Relaxed point defects in In2TiO5 (Pnma)

Each is one defect in a periodic cell, named by the atoms that it adds and removes. Nearby atoms may have rearranged, and its site needn't be the most stable one. Unless it was free, the lattice is the bulk crystal's, which may come from another functional.

One O vacancy (In32O79Ti16), relaxed in r2SCAN:
127
Lattice="7.2766 -7.0005 0 7.2766 7.0005 0 14.5532 0 14.9553" pbc="T T T"
O 6.15 -2.619 0.065
O 6.15 0.875 0.067
O 13.431 0.875 0.069
O 6.15 4.37 0.065
O 4.16 -0.866 0.671
O 11.447 -0.879 0.692
O 4.16 2.616 0.671
O 11.447 2.629 0.692
Ti 11.697 0.875 1.148
In 8.016 -6.125 1.239
Ti 4.412 -2.615 1.156
In 7.994 -2.623 1.249
Ti 11.689 -2.635 1.156
Ti 4.423 0.875 1.184
In 7.994 4.373 1.249
In 7.98 0.875 1.26
O 9.976 -6.125 2.239
O 9.967 -2.623 2.222
O 9.963 0.875 2.224
O 9.967 4.373 2.222
O 7.717 -4.38 2.625
O 7.696 -0.877 2.635
O 14.994 -0.87 2.625
O 7.696 2.627 2.635
O 12.656 -2.651 2.694
O 5.379 -2.599 2.694
O 5.389 0.875 2.71
O 12.659 0.875 2.694
In 9.655 -4.366 3.6
In 9.634 -0.87 3.578
In 16.932 -0.884 3.6
In 9.634 2.62 3.578
In 13.257 -0.901 3.828
In 13.257 2.652 3.828
In 13.289 -4.38 3.934
In 6.012 -0.871 3.934
O 9.028 -2.604 4.783
O 16.304 -2.646 4.783
O 11.345 -0.846 4.833
O 8.991 0.875 4.789
O 16.333 0.875 4.813
O 11.345 2.596 4.833
O 11.358 -4.32 4.854
O 11.358 6.07 4.854
O 13.571 0.875 5.229
O 13.64 -2.537 5.265
O 6.276 0.875 5.292
O 13.64 4.287 5.265
In 11.647 -2.577 6.217
In 11.558 0.875 6.221
Ti 15.147 0.875 6.204
In 11.647 4.328 6.217
Ti 15.364 -2.605 6.334
Ti 8.012 0.875 6.318
In 18.772 0.875 6.297
Ti 15.364 4.355 6.334
O 15.038 -4.364 6.779
O 7.762 -0.886 6.779
O 15.395 -0.807 6.842
O 15.395 2.557 6.842
O 17.092 -2.704 7.412
O 9.753 0.875 7.425
O 17.092 4.454 7.412
O 12.053 -0.836 7.539
O 12.053 2.586 7.539
O 12.086 -4.24 7.56
O 19.362 -1.01 7.56
O 14.107 -2.561 8.14
O 14.038 0.875 8.074
O 14.107 4.312 8.14
O 21.266 0.875 8.192
Ti 13.76 -4.348 8.611
Ti 21.037 -0.902 8.611
In 17.481 -4.388 8.743
In 10.204 -0.862 8.743
Ti 13.775 -0.854 8.67
In 17.473 -0.902 8.692
Ti 13.775 2.604 8.67
In 17.473 2.652 8.692
O 15.503 -4.367 9.697
O 22.78 -0.883 9.697
O 15.493 -0.847 9.718
O 15.493 2.597 9.718
O 17.757 -6.125 10.117
O 17.752 -2.618 10.104
O 17.758 0.875 10.057
O 17.752 4.368 10.104
O 12.799 -0.867 10.181
O 20.109 -0.895 10.175
O 12.799 2.617 10.181
O 20.109 2.645 10.175
In 23.07 0.875 11.04
In 15.807 -2.629 11.054
In 15.833 0.875 11.075
In 15.807 4.379 11.054
In 19.462 0.875 11.339
In 19.446 -2.616 11.378
In 12.164 0.875 11.404
In 19.446 4.367 11.378
O 21.387 -2.624 12.332
O 16.439 -0.884 12.257
O 23.711 -0.869 12.259
O 14.113 0.875 12.337
O 21.385 0.875 12.327
O 16.439 2.634 12.257
O 23.711 2.619 12.259
O 21.387 4.375 12.332
O 19.126 -4.369 12.733
O 19.125 -0.865 12.726
O 19.125 2.615 12.726
O 19.126 6.119 12.733
In 21.104 -4.372 13.708
In 21.098 -0.871 13.705
In 21.098 2.621 13.705
In 21.104 6.122 13.708
Ti 17.405 -0.875 13.789
Ti 24.665 -0.874 13.793
Ti 17.405 2.625 13.789
Ti 24.665 2.625 13.793
O 17.66 -2.628 14.278
O 24.936 -2.622 14.278
O 17.624 0.875 14.275
O 24.954 0.875 14.276
O 22.943 -4.367 14.891
O 15.667 -0.883 14.891
O 22.945 -0.869 14.894
O 22.945 2.619 14.894
